Relaxed structures from a DFT study of a regular O atom near the interface of SiO2 on the polar faces of 4H-SiC

They can include metastable forms and reference structures, such as a clean host or a free molecule. Learned potentials proposed many of the starting structures, and made any amorphous part.

A reaction's end (C91H9O63Si120, charge +1), relaxed in HSE06:
283
Lattice="11.0972 0 0 -0.4268 11.089 0 -0.8096 0.6209 25.9901" pbc="T T T"
C 4.06 4.631 0.513
C 3.169 7.622 0.639
C 7.963 1.045 0.741
C 4.936 1.63 0.655
C 0.969 5.298 0.732
C 6.155 6.861 0.714
C 8.273 9.029 0.712
C 10.85 0.112 0.778
C 1.887 2.378 0.77
C 10.013 3.049 0.801
C 7.031 3.888 0.789
C 9.184 6.065 0.814
C 0.182 8.287 0.815
C 5.305 9.814 0.791
C 2.318 10.558 0.769
Si 3.627 2.894 1.24
Si 2.751 5.849 1.178
Si 5.736 5.127 1.302
Si 4.876 8.084 1.341
Si 7.033 10.325 1.279
Si 1.459 0.659 1.39
Si 6.596 2.173 1.36
Si 0.606 3.576 1.394
Si 8.736 4.317 1.399
Si -0.226 6.582 1.444
Si 7.853 7.319 1.357
Si 1.894 8.816 1.352
Si 9.981 9.498 1.386
Si 4.034 11.04 1.369
Si 9.632 1.363 1.508
C 2.748 5.839 3.13
C 6.592 2.148 3.245
C 3.619 2.895 3.168
C 5.725 5.108 3.202
C 7.873 7.316 3.24
C 4.875 8.069 3.224
C 1.903 8.802 3.239
C 7.032 10.31 3.198
C 4.033 11.033 3.248
C 1.466 0.665 3.269
C 9.6 1.385 3.342
C 0.617 3.605 3.271
C 8.733 4.354 3.271
C -0.224 6.568 3.297
C 9.997 9.518 3.267
Si 5.307 3.383 3.844
Si 2.339 4.122 3.822
Si 4.445 6.338 3.824
Si 6.589 8.569 3.836
Si 6.168 0.425 3.863
Si 3.182 1.176 3.858
Si 0.208 1.892 3.924
Si 8.295 2.63 3.893
Si 10.442 4.84 3.895
Si 7.435 5.591 3.856
Si 1.495 7.068 3.852
Si 9.579 7.801 3.89
Si 3.604 9.304 3.866
Si 0.616 10.023 3.882
Si 8.723 10.747 3.901
C 5.308 3.376 5.746
C 2.339 4.121 5.735
C 7.437 5.591 5.749
C 4.449 6.339 5.73
C 1.489 7.069 5.75
C 6.585 8.562 5.737
C 6.165 0.412 5.756
C 3.179 1.169 5.762
C 0.197 1.893 5.799
C 8.292 2.628 5.775
C 10.439 4.845 5.775
C 9.58 7.803 5.774
C 3.602 9.3 5.762
C 0.617 10.026 5.778
C 8.719 10.75 5.783
Si 1.477 0.665 6.4
Si 9.574 1.391 6.383
Si 6.58 2.133 6.373
Si 3.608 2.889 6.383
Si 0.636 3.625 6.378
Si 8.723 4.357 6.37
Si 5.724 5.106 6.355
Si 2.758 5.839 6.378
Si -0.22 6.574 6.368
Si 7.86 7.323 6.357
Si 4.879 8.063 6.364
Si 1.902 8.794 6.385
Si 10.006 9.528 6.395
Si 7.01 10.274 6.391
Si 4.032 11.023 6.385
C 5.719 5.107 8.242
C -0.218 6.578 8.248
C 7.856 7.329 8.237
C 1.473 0.667 8.294
C 9.571 1.387 8.259
C 6.574 2.122 8.259
C 3.607 2.882 8.285
C 0.639 3.625 8.26
C 8.725 4.354 8.253
C 2.752 5.838 8.279
C 4.879 8.061 8.264
C 1.9 8.794 8.279
C 10.005 9.532 8.283
C 7.008 10.277 8.287
C 4.028 11.019 8.286
Si 10.035 3.102 8.845
Si 6.985 3.853 8.829
Si 9.157 6.111 8.819
Si 7.868 0.915 8.908
Si 4.876 1.65 8.933
Si 1.903 2.398 8.92
Si 4.026 4.604 8.91
Si 1.046 5.343 8.907
Si 6.157 6.827 8.876
Si 3.179 7.562 8.905
Si 0.191 8.297 8.895
Si 8.29 9.043 8.893
Si 5.301 9.782 8.909
Si 2.325 10.52 8.909
Si -0.67 11.263 8.903
C 10.045 3.089 10.71
C 6.975 3.842 10.683
C 9.155 6.116 10.673
C 7.87 0.919 10.826
C 1.899 2.406 10.83
C 4.028 4.605 10.821
C 1.043 5.339 10.822
C 6.156 6.825 10.777
C 3.179 7.563 10.814
C 0.183 8.291 10.791
C 8.287 9.041 10.795
C 5.299 9.781 10.819
C 2.319 10.521 10.802
C -0.677 11.269 10.8
C 4.871 1.649 10.866
Si 8.724 4.347 11.086
Si 1.464 0.672 11.402
Si 9.58 1.422 11.447
Si 6.595 2.16 11.444
Si 5.761 5.085 11.374
Si 2.755 5.838 11.447
Si -0.265 6.557 11.392
Si 7.873 7.293 11.365
Si 4.884 8.054 11.428
Si 1.886 8.797 11.408
Si 10.006 9.538 11.387
Si 7.01 10.277 11.417
Si 3.591 2.898 11.495
Si 0.596 3.617 11.454
Si 4.013 10.999 11.469
C 8.73 4.331 12.812
C 1.465 0.673 13.264
C 5.807 5.073 13.256
C -0.298 6.528 13.302
C 7.886 7.264 13.284
C 1.864 8.792 13.286
C 10.004 9.55 13.27
C 7.008 10.27 13.328
C 9.571 1.444 13.435
C 6.611 2.169 13.384
C 0.553 3.622 13.414
C 2.775 5.857 13.36
C 4.894 8.048 13.383
C 4.011 10.98 13.397
C 3.57 2.918 13.465
Si 10.182 4.784 13.844
Si 7.623 5.417 13.785
Si 9.585 7.809 13.829
Si 6.628 8.516 13.833
Si 8.345 2.875 13.873
Si 4.547 6.284 13.906
Si 1.412 7.069 13.895
Si 0.61 10.044 13.879
Si 8.72 10.769 13.912
Si 6.153 0.43 13.969
Si 3.148 1.144 13.959
Si 0.217 1.868 13.994
Si 5.337 3.408 13.952
Si 2.235 4.195 14.045
Si 3.536 9.225 14.007
C 8.705 4.402 15.131
H 1.256 7.151 15.345
O 4.851 6.19 15.538
O 9.48 7.918 15.475
O 0.644 10.201 15.529
O 6.082 0.401 15.592
O 2.944 1.005 15.589
O 5.513 3.634 15.581
O 6.934 8.527 15.63
O 3.338 8.953 15.628
O 8.678 10.487 15.556
O 0.423 1.648 15.653
O 1.985 4.51 15.659
Si 1.519 0.531 16.219
H 8.684 4.441 16.216
H 6.198 8.284 16.226
Si 8.557 9.018 16.18
Si 5.198 4.918 16.507
Si 6.226 0.767 17.149
H 10.408 1.801 17.093
Si 2.409 5.157 17.091
O 2.5 6.776 17.086
Si 3.125 8.27 17.095
O 7.449 1.797 17.318
O 3.887 4.583 17.38
O 6.273 5.301 17.645
O 4.88 1.459 17.729
O 4.657 8.242 17.666
O 8.738 8.94 17.735
O 1.211 11.469 17.817
O 10.01 1.545 17.934
O 6.105 10.433 17.896
O 2.188 9.123 18.094
O 1.519 4.63 18.327
Si 8.608 2.164 18.388
O 8.715 3.786 18.514
O 8.927 6.486 18.727
Si 5.578 9.114 18.679
Si 8.382 7.981 19.001
Si 1.486 10.317 18.95
Si 4.538 2.222 19.125
O 6.771 8.107 19.086
O 2.982 2.623 19.247
Si 5.87 5.037 19.24
O 5.479 3.484 19.381
Si 8.687 5.069 19.502
Si 1.886 3.734 19.646
O 0.071 9.959 19.632
H 4.816 5.936 19.703
O 8.178 1.456 19.775
O 4.758 9.549 19.965
O 7.205 5.229 20.131
O 0.525 3.033 20.167
O 2.467 10.7 20.197
O 4.945 1.166 20.266
O 9.048 8.591 20.309
O 9.777 4.859 20.659
Si 4.021 10.788 20.688
Si -0.983 9.686 20.833
O 2.447 4.663 20.873
Si 8.688 1.164 21.278
Si -0.506 3.605 21.293
O 9.278 10.987 21.293
O 9.551 2.463 21.724
O 1.06 6.695 21.764
O -0.212 9.016 22.082
O 7.363 0.927 22.197
Si 1.668 5.247 22.179
O 4.535 10.686 22.212
O 0.429 4.213 22.482
Si 0.208 7.628 22.776
Si 5.638 11.534 23.07
O 9.979 6.791 23.223
O 2.546 5.497 23.51
O 5.23 1.574 23.83
O 8.837 4.46 24.124
O 1.157 7.908 24.057
O 4.122 3.699 24.24
O 9.752 2.029 24.333
O 5.08 5.995 24.326
O 3.939 8.187 24.287
O 6.677 8.249 24.301
O 2.377 10.113 24.346
O 6.172 10.654 24.297
O 0.001 11.255 24.349
O 2.636 1.577 24.377
O 8.714 10.375 24.355
Si 9.593 5.876 24.493
Si 3.686 5.173 24.619
Si 4.086 2.202 24.76
Si 5.32 7.515 24.838
Si 2.445 8.562 24.783
Si 7.318 9.673 24.849
Si 1.5 11.322 24.918
Si 9.633 11.629 24.907
Si 8.797 3.121 25.068
O -0.097 5.667 25.311
O 7.445 2.144 25.356
O 8.553 6.761 25.373
H 0.994 3.007 25.666
H 6.253 4.496 25.685
H -0.648 8.863 25.711
H 4.465 10.445 25.688
